Relaxed structures: amorphous Ge29S64Te7

A learned potential made each cell by melting and quenching, and DFT then relaxed it at 0 K.

A cell of the glass, with its volume free (Ge29S64Te7), relaxed in r2SCAN+rVV10:
100
Lattice="14.0806 0 0 0 14.0806 0 0 0 14.0806" pbc="T T T"
S 5.389 2.851 0.009
S 10.191 7.98 0.069
Ge 0.91 4.503 0.224
S 7.379 5.442 0.37
Ge 1.143 7.451 0.731
Ge 8.1 7.518 0.726
S 13.658 0.399 1.023
Ge 11.499 0.978 1.188
S 2.202 3.072 1.306
Te 5.77 10.271 1.371
S 14.024 5.818 1.772
S 2.197 11.032 2.031
S 7.88 11.294 2.021
Te 3.206 8.512 2.132
S 3.931 6.02 2.224
S 11.296 2.888 2.364
S 10.14 13.798 2.399
S 11.047 9.69 2.849
S 7.928 7.695 2.954
S 7.889 2.645 3.194
S 1.984 0.16 3.279
Ge 8.85 9.701 3.264
Ge 9.835 1.649 3.522
S 4.904 12.624 3.608
S 0.286 8.732 3.751
Ge 0.955 10.881 3.834
S 13.25 12.274 3.806
S 4.627 2.504 3.895
S 2.788 5.582 3.854
Te 0.572 1.738 4.439
S 11.835 6.726 4.557
Ge 11.699 10.91 4.612
Ge 6.563 1.75 4.763
Ge 3.09 13.137 4.869
Te 6.722 13.277 4.997
Ge 4.198 4.343 5.07
S 6.164 5.409 5.213
S 9.82 11.928 5.336
S 8.706 10.202 5.466
S 10.332 1.14 5.637
S 9.41 4.69 5.57
Ge 13.257 8.12 5.569
S 2.077 11.341 5.72
S 12.988 3.807 6.238
Ge 11.383 5.393 6.253
Ge 2.123 1.958 6.498
S 12.321 9.876 6.51
S 3.645 0.324 6.626
Ge 9.225 2.768 6.696
S 4.189 7.947 6.748
S 7.054 2.324 6.897
S 3.15 3.917 6.992
S 0.577 7.079 6.966
Ge 5.906 6.559 7.07
S 7.771 7.637 7.687
S 11.163 6.512 8.155
Ge 13.344 3.071 8.309
S 0.916 1.572 8.353
S 5.881 12.355 8.475
Ge 13.319 6.585 8.684
S 10.003 2.983 8.813
Ge 3.776 8.369 8.891
S 11.621 1.758 8.981
S 5.638 5.421 8.999
S 2.255 9.984 8.99
Te 8.05 11.289 9.196
S 13.93 4.704 9.705
Ge 6.847 7.177 9.701
S 10.608 10.24 9.691
S 2.629 6.83 10.045
S 8.797 13.378 10.147
S 5.518 8.909 10.195
S 2.96 13.058 10.172
S 13.253 8.12 10.307
Ge 5.186 13.161 10.413
S 5.655 1.265 10.485
Ge 1.332 8.6 10.498
S 7.439 3.646 11.199
S 8.438 7.111 11.238
S 0.004 0.109 11.413
S 2.623 2.62 11.627
Te 11.3 11.334 11.582
Ge 2.205 0.413 11.664
S 5.97 12.048 12.174
Ge 8.049 12.907 12.198
Ge 6.556 1.966 12.392
S 1.5 9.878 12.361
Ge 8.354 5.202 12.466
S 10.452 4.59 12.696
S 13.489 3.555 12.96
S 11.095 1.066 13.059
Ge 13.312 1.32 13.101
S 1.91 6.127 13.144
S 9.415 11.344 13.093
Ge 11.655 6.376 13.389
S 7.935 0.623 13.525
Ge 3.333 2.175 13.693
S 6.67 8.875 13.717
S 3.006 14.044 13.697
Te 13.72 9.399 13.781

A cell of the glass, with its volume free (Ge29S64Te7), relaxed in r2SCAN+rVV10:
100
Lattice="14.1421 0 0 0 14.1421 0 0 0 14.1421" pbc="T T T"
S 11.07 10.516 0.025
Ge 12.069 3.253 0.14
S 7.463 10.058 0.626
Ge 2.793 5.229 0.814
S 8.146 6.756 0.8
Ge 0.065 7.225 0.753
Te 9.795 13.482 0.85
S 2.95 2.996 0.89
S 1.767 8.708 0.985
Te 9.037 2.011 1.051
S 12.924 1.48 1.194
S 11.678 5.177 1.233
S 0.061 11.918 1.151
S 0.769 5.353 1.696
S 6.04 12.632 1.816
S 4.382 6.333 1.93
S 12.726 8.343 1.991
Ge 0.235 9.856 2.098
S 6.317 3.339 2.597
S 8.833 7.378 2.621
Ge 8.078 12.911 2.65
Ge 7.864 9.448 2.767
S 3.031 11.705 2.97
Ge 12.992 1.661 3.437
S 5.748 9.138 3.409
Ge 5.005 4.897 3.52
Te 11.512 4.75 3.611
S 0.55 0.224 3.674
Ge 4.818 12.818 3.658
S 8.894 11.13 3.816
S 4.102 0.762 3.87
S 7.951 0.486 4.144
Ge 6.089 1.72 4.141
S 13.569 3.691 4.185
S 0.213 10.137 4.304
S 11.02 1.194 4.36
S 3.271 3.966 4.57
Ge 2.193 10.958 4.87
S 6.347 5.859 5.075
S 9.307 8.187 5.485
Ge 5.419 9.941 5.454
Te 12.129 7.614 5.628
S 5.679 12.155 5.594
Ge 0.101 13.515 5.686
S 3.299 9.288 5.807
S 12.358 12.311 5.778
Te 0.601 6.427 6.077
Ge 11.618 0.221 6.286
S 6.248 2.43 6.265
Ge 4.464 3.756 6.454
S 1.923 12.52 6.455
S 5.179 5.864 6.755
S 13.575 1.011 7.069
Ge 8.48 8.922 7.31
S 6.227 9.086 7.316
S 9.74 0.211 7.444
S 11.405 4.833 7.547
S 2.949 3.076 7.97
S 12.312 8.259 7.971
Ge 13.179 6.165 8.088
S 9.378 10.803 8.201
S 8.647 7.644 9.182
Ge 10.107 1.178 9.434
S 8.902 3.068 9.499
Ge 10.948 3.979 9.519
Ge 4.153 3.258 9.835
S 0.293 5.419 9.847
S 5.722 1.606 9.857
S 12.11 2.064 9.852
S 4.86 5.376 9.923
Ge 9.498 9.519 9.995
S 2.564 11.596 9.96
Te 2.268 13.891 10.574
S 4.84 8.944 10.74
S 11.53 9.134 10.82
S 9.575 13.842 11.036
S 5.881 12.336 11.135
S 11.031 5.475 11.172
Ge 4.877 0.149 11.322
S 2.737 2.813 11.501
Ge 4.115 10.972 11.492
Te 11.9 13.423 11.591
Ge 13.19 5.364 11.692
S 8.37 10.473 11.66
S 0.061 10.422 11.954
Ge 4.741 5.904 12.108
Ge 11.976 10.874 12.145
S 5.795 7.918 12.253
S 1.089 13.906 12.686
S 13.764 3.543 12.814
S 13.476 7.291 12.797
S 2.652 6.073 12.872
S 5.875 4.267 13.139
S 10.2 2.674 13.203
Ge 4.211 2.778 13.256
S 5.067 0.742 13.438
Ge 1.144 11.707 13.366
S 9.532 7.277 13.518
Ge 9.184 9.499 13.495
S 3.357 11.257 13.566

A cell of the glass, with its volume free (Ge29S64Te7), relaxed in r2SCAN+rVV10:
100
Lattice="14.4589 0 0 0 14.4589 0 0 0 14.4589" pbc="T T T"
S 7.619 10.025 0.025
S 13.443 12.258 0.029
S 6.459 6.241 0.086
Te 10.423 0.611 0.377
S 3.42 3.931 0.363
Te 7.439 2.672 0.471
S 4.397 12.078 0.53
Te 11.69 3.037 0.736
Ge 13.986 6.665 0.664
Ge 0.612 13.573 0.823
Ge 5.817 10.516 1.228
S 1.591 7.162 1.35
S 4.474 8.786 1.586
S 14.259 0.934 1.864
Ge 5.849 7.078 2.048
S 4.368 1.201 2.263
S 12.626 6.051 2.341
S 1.71 12.695 2.575
S 7.903 7.545 2.781
S 5.677 14.244 2.962
S 4.616 5.617 3.2
S 10.141 10.212 3.2
S 6.634 11.221 3.164
Ge 1.208 0.243 3.437
S 9.285 0.89 3.53
S 2.991 1.634 3.706
Ge 8.036 9.572 3.692
S 12.343 2.521 4.174
Ge 13.934 6.284 4.16
Ge 7.161 0.897 4.269
Te 2.523 8.644 4.277
S 6.304 2.934 4.364
S 1.037 4.712 4.41
S 0.188 8.362 4.696
Ge 10.402 1.947 5.16
Ge 10.704 10.555 5.341
Ge 4.813 6.012 5.411
S 12.429 11.948 5.51
S 0.366 14.359 5.473
Ge 13.255 1.448 5.908
S 9.553 3.871 5.911
S 12.648 5.685 5.916
S 7.82 9.375 5.899
S 11.325 8.532 6.021
S 3.934 7.95 6.118
Ge 7.334 3.746 6.162
S 3.8 4.177 6.2
S 6.91 5.954 6.207
S 7.489 14.344 6.217
S 8.742 11.161 6.3
Ge 0.076 4.647 6.456
S 3.837 0.623 6.843
S 11.318 0.704 6.787
Ge 5.958 0.82 7.531
S 14.277 2.702 7.465
Ge 12.906 11.589 7.698
S 1.071 5.971 7.946
S 14.264 9.762 7.93
S 6.668 2.857 8.119
Ge 3.023 4.934 8.131
Ge 11.225 8.921 8.201
S 2.634 11.795 8.386
S 13.738 13.517 8.455
S 9.36 7.839 8.725
Ge 3.668 13.782 8.666
S 11.035 11.093 8.76
S 13.209 8.519 9.185
S 2.894 3.04 9.315
S 4.33 6.307 9.319
S 5.824 13.892 9.273
Ge 1.043 12.768 9.638
S 2.246 0.1 10.2
Ge 9.09 8.412 10.852
S 2.114 3.948 10.984
S 8.582 1.049 11.318
Ge 3.865 5.325 11.275
S 11.953 2.207 11.425
S 6.979 7.956 11.444
S 9.125 10.557 11.435
S 0.262 11.599 11.351
S 11.404 13.122 11.498
S 5.445 11.286 11.681
S 10.668 7.128 11.764
S 5.691 4.174 11.853
Ge 10.584 0.612 12.237
Ge 7.133 10.011 12.3
Ge 13.451 13.146 12.412
S 5.106 0.407 12.629
Te 0.043 1.049 12.627
S 3.247 6.954 12.665
Te 11.029 4.026 12.765
Ge 7.268 0.828 13.142
Ge 5.658 12.827 13.31
S 1.922 14.261 13.637
S 0.138 5.023 13.697
S 7.748 13.263 13.995
Ge 5.541 4.246 14.086
Te 10.75 7.681 14.107
Ge 2.221 5.714 14.203
S 13.013 8.457 14.189

A cell of the glass, with its volume free (Ge29S64Te7), relaxed in r2SCAN+rVV10:
100
Lattice="14.3414 0 0 0 14.3414 0 0 0 14.3414" pbc="T T T"
S 6.613 9.961 0.219
S 4.989 6.496 0.367
S 8.592 6.896 0.407
Te 0.21 4.208 0.62
S 9.057 0.147 0.766
S 10.607 3.556 0.857
Ge 7.076 1.182 1.106
Ge 6.666 7.864 1.055
S 7.215 3.416 1.34
S 13.185 11.437 1.652
S 12 6.771 1.754
S 5.836 10.96 1.827
S 12.357 0.638 1.933
Ge 12.324 4.562 1.851
S 0.969 8.445 2.08
Ge 9.849 6.949 2.262
S 1.311 1.131 2.44
Ge 9.094 3.602 2.502
S 5.84 0.245 2.63
Ge 10.235 0.382 2.611
S 1.458 5.071 2.575
S 2.321 11.798 2.72
Ge 0.488 10.508 2.826
S 7.411 11.457 3.031
Ge 12.636 13.082 3.064
S 10.037 8.972 3.165
S 6.424 7.917 3.287
S 4.173 3.321 3.363
Ge 1.584 13.66 3.712
S 9.139 5.446 3.75
Ge 7.964 9.414 3.828
S 12.573 3.64 3.865
S 10.556 12.875 3.854
S 9.445 1.945 3.982
Ge 2.491 2.085 4.121
Ge 0.189 4.559 4.343
Ge 0.841 7.962 4.288
Te 5.981 2.163 4.406
S 14.002 13.248 4.814
S 2.979 7.534 4.869
S 14.208 9.881 4.875
S 3.137 0.143 5.084
S 13.885 6.484 5.297
S 1.266 3.164 5.698
S 6.219 4.492 5.804
S 6.001 11.845 6.047
S 8.323 9.149 6.063
S 2.842 10.762 6.328
Ge 3.195 8.613 6.784
S 9.893 4.127 7.037
S 9.274 12.755 7.038
S 10.221 6.134 7.249
Ge 6.503 9.933 7.157
Ge 7.634 3.915 7.298
S 5.26 8.1 7.442
Te 10.479 10.73 7.356
S 7.69 1.632 7.526
S 5.664 13.133 7.593
S 1.592 13.5 8.035
Ge 1.892 11.329 8.233
S 1.796 7.751 8.343
S 14.166 10.369 8.372
Te 12.661 12.245 8.481
Ge 7.619 12.609 8.593
S 6.962 5.167 9.007
S 12.344 8.045 9.121
S 7.241 10.488 9.183
Ge 11.083 6.177 9.315
S 12.585 4.518 9.382
Ge 7.724 1.484 9.73
S 3.337 10.734 9.825
S 13.888 1.11 9.907
Te 2.085 3.742 9.969
S 5.67 2.2 10.249
Ge 1.208 13.969 10.195
Ge 2.524 8.692 10.25
S 8.056 13.727 10.451
S 9.363 2.665 10.64
Ge 8.254 4.608 10.708
S 3.245 0.299 10.767
S 9.733 6.235 11.103
Ge 13.077 8.49 11.181
Ge 12.773 12.149 11.21
S 4.097 7.559 11.33
Ge 13.399 5.052 11.384
S 1.245 5.453 11.393
S 0.647 12.251 11.493
S 0.864 8.973 11.725
Ge 2.534 2.092 11.917
S 11.941 10.238 12.042
Ge 13.451 1.383 12.087
Ge 5.877 2.737 12.401
S 7.037 4.642 12.579
S 12.611 6.804 12.564
Te 11.597 13.992 12.617
S 12.623 3.393 12.716
S 6.537 0.813 13.283
S 0.979 1.162 13.264
S 3.875 3.132 13.358
Te 3.257 7.747 13.69

A cell of the glass, with its volume free (Ge29S64Te7), relaxed in r2SCAN+rVV10:
100
Lattice="14.3016 0 0 0 14.3016 0 0 0 14.3016" pbc="T T T"
S 14.258 9.76 0.135
S 9.163 14.104 0.237
S 13.964 6.154 0.647
Ge 10.543 12.364 0.618
S 6.18 1.335 0.908
Ge 9.813 8.669 0.977
S 1.243 12.711 1.229
Ge 4.213 0.371 1.307
Te 7.258 8.277 1.389
S 6.477 11.954 1.53
S 2.496 1.797 1.558
Ge 11.992 6.719 1.557
S 2.998 7.958 1.625
Ge 7.442 13.97 1.638
S 13.025 1.026 1.842
Ge 1.272 9.365 1.875
S 2.187 11.353 2.42
S 8.456 3.434 2.474
S 1.579 4.715 2.55
S 5.049 4.202 2.584
S 11.346 8.58 2.632
Ge 14.033 13.521 2.664
S 12.032 4.913 2.909
S 10.873 12.379 2.857
Ge 1.944 6.809 3.244
S 12.772 11.712 3.175
S 4.158 13.812 3.381
Ge 2.55 1.028 3.67
S 0.348 8.306 3.652
S 7.953 14.089 3.801
Ge 3.28 4.319 3.935
Ge 6.892 4.372 3.852
Ge 8.536 1.935 4.12
S 10.599 5.285 4.306
S 0.667 0.106 4.505
S 10.667 1.894 4.834
Te 7.069 6.813 4.755
S 3.1 6.236 5.089
S 3.004 2.548 5.254
S 7.068 2.876 5.518
Te 1.669 11.755 5.958
Ge 11.635 5.553 6.282
S 11.498 13.008 6.3
S 12.538 7.564 6.447
S 9.416 9.507 6.402
S 13.436 4.247 6.565
Ge 10.534 0.676 6.665
Te 5.811 6.114 7.078
S 2.369 9.668 7.053
S 9.754 4.859 7.301
Ge 11.089 8.701 7.65
S 8.553 0.411 7.692
S 8.787 10.878 7.796
Ge 10.765 11.912 8.11
Te 0.746 13.122 8.131
S 12.36 10.385 8.319
S 11.573 1.685 8.378
Ge 14.207 4.703 8.641
S 1.434 3.086 8.661
S 0.942 6.704 8.738
S 7.171 6.983 8.843
Ge 9.212 6.085 9.069
S 6.857 3.135 9.175
Ge 2.79 10.326 9.153
Te 3.17 12.87 9.444
Ge 9.949 0.595 9.456
S 10.54 7.781 9.589
S 4.424 8.872 9.757
S 12.589 4.341 10.14
S 10.648 12.884 10.106
S 0.891 10.006 10.299
S 3.977 5.165 10.408
Ge 2.421 3.561 10.593
S 6.181 11.981 10.574
Ge 0.691 7.834 10.665
Ge 5.32 3.43 10.775
Ge 8.205 3.281 10.941
S 14.161 0.839 10.988
S 3.785 1.833 10.994
S 9.548 5.022 11.026
Ge 5.627 9.913 11.296
S 9.207 1.345 11.388
Ge 13.595 2.954 11.574
S 13.027 7.729 11.727
S 7.571 8.885 11.685
S 1.107 4.016 12.32
S 7.156 12.589 12.285
S 2.021 7.353 12.434
S 6.663 3.547 12.545
S 0.658 0.438 12.84
S 12.141 2.597 13.246
Te 7.025 7.124 13.223
S 4.529 10.201 13.226
Ge 0.091 7.752 13.477
S 12.211 12.887 13.53
Ge 5.551 12.098 13.79
S 3.778 13.445 13.81
S 10.019 10.442 13.887
Ge 13 0.636 13.96
S 10.518 6.836 14.179

A cell of the glass, with its volume free (Ge29S64Te7), relaxed in r2SCAN+rVV10:
100
Lattice="14.0632 0 0 0 14.0632 0 0 0 14.0632" pbc="T T T"
S 2.253 0.701 0.03
Ge 2.58 4.955 0.194
Ge 0.616 2.177 0.253
S 13.718 12.048 0.467
S 12.214 4.911 0.648
Ge 11.461 2.847 0.827
Ge 3.711 11.171 0.876
S 3.269 9 1.065
S 5.893 11.571 1.113
S 3.918 3.523 1.244
S 8.876 5.517 1.483
S 1.315 6.311 1.464
Ge 6.296 13.745 1.526
S 5.531 6.618 1.64
Ge 9.444 7.655 1.684
Ge 13.885 4.785 2.119
S 7.829 9.136 2.103
Ge 12.145 9.334 2.072
S 8.457 13.747 2.08
S 10.954 11.254 2.188
S 0.679 2.76 2.391
Ge 0.549 11.558 2.455
Ge 5.028 4.77 2.739
S 2.692 12.041 2.685
S 4.817 0.626 2.895
S 11.288 2.042 2.9
S 0.13 9.403 2.902
S 6.765 3.437 3.241
S 11.078 7.731 3.167
Ge 6.419 7.852 3.251
Ge 8.324 4.994 3.586
S 13.705 12.74 4.146
S 13.213 5.297 4.154
Te 3.097 7.44 4.24
Ge 11.635 11.888 4.195
Ge 8.383 13.386 4.303
Ge 11.758 3.585 4.452
S 4.967 8.954 4.536
S 3.981 5.279 4.681
S 7.171 11.527 4.652
S 7.546 6.696 4.781
Ge 5.445 0.508 5.061
S 10.487 13.57 5.051
S 9.811 4.422 5.161
S 7.598 1.065 5.384
S 11.197 10.091 5.526
S 4.207 2.088 5.964
Te 5.376 12.219 6.127
Te 12.793 2.287 6.429
S 0.346 9.624 6.604
S 1.335 5.61 7.161
Ge 12.497 10.515 7.241
S 8.643 8.05 7.65
S 3.029 4.59 7.722
Ge 13.723 4.25 7.865
Te 2.15 10.463 7.951
S 8.699 11.777 8.01
S 12.54 12.62 8.011
S 12.084 5.829 8.114
Te 5.219 2.073 8.196
S 8.466 4.407 8.255
Te 3.457 7.981 8.259
S 9.456 1.055 8.663
S 5.158 9.69 8.849
Ge 9.098 9.785 8.953
Ge 8.377 6.407 9.247
S 11.475 9.571 9.212
S 3.337 1.422 9.44
S 0.314 3.28 9.703
Ge 8.867 13.248 9.726
Ge 9.094 2.954 9.88
Ge 2.673 3.697 9.957
Ge 12.009 11.7 9.969
S 6.307 6.51 10.107
Ge 11.618 5.499 10.257
Te 1.039 7.034 10.343
Ge 6.189 8.696 10.553
S 11.113 3.342 10.738
S 9.836 6.729 10.865
S 8.175 9.705 10.959
S 7.047 13.26 11.002
S 7.227 2.89 11.142
S 13.836 11.254 11.109
S 10.428 12.54 11.21
S 0.459 13.212 11.257
S 13.096 6.267 11.706
S 1.669 8.828 11.808
Ge 7.467 0.97 12.291
S 5.437 9.179 12.573
S 3.895 6.05 12.836
S 1.207 3.815 12.941
S 3.121 11.777 12.88
S 9.576 0.958 13.027
Ge 3.455 8.217 13.02
Ge 1.297 12.949 13.33
S 12.695 1.415 13.671
S 10.146 8.604 13.818
S 5.909 1.089 13.858
S 9.425 2.833 13.953
S 12.191 8.651 14.018
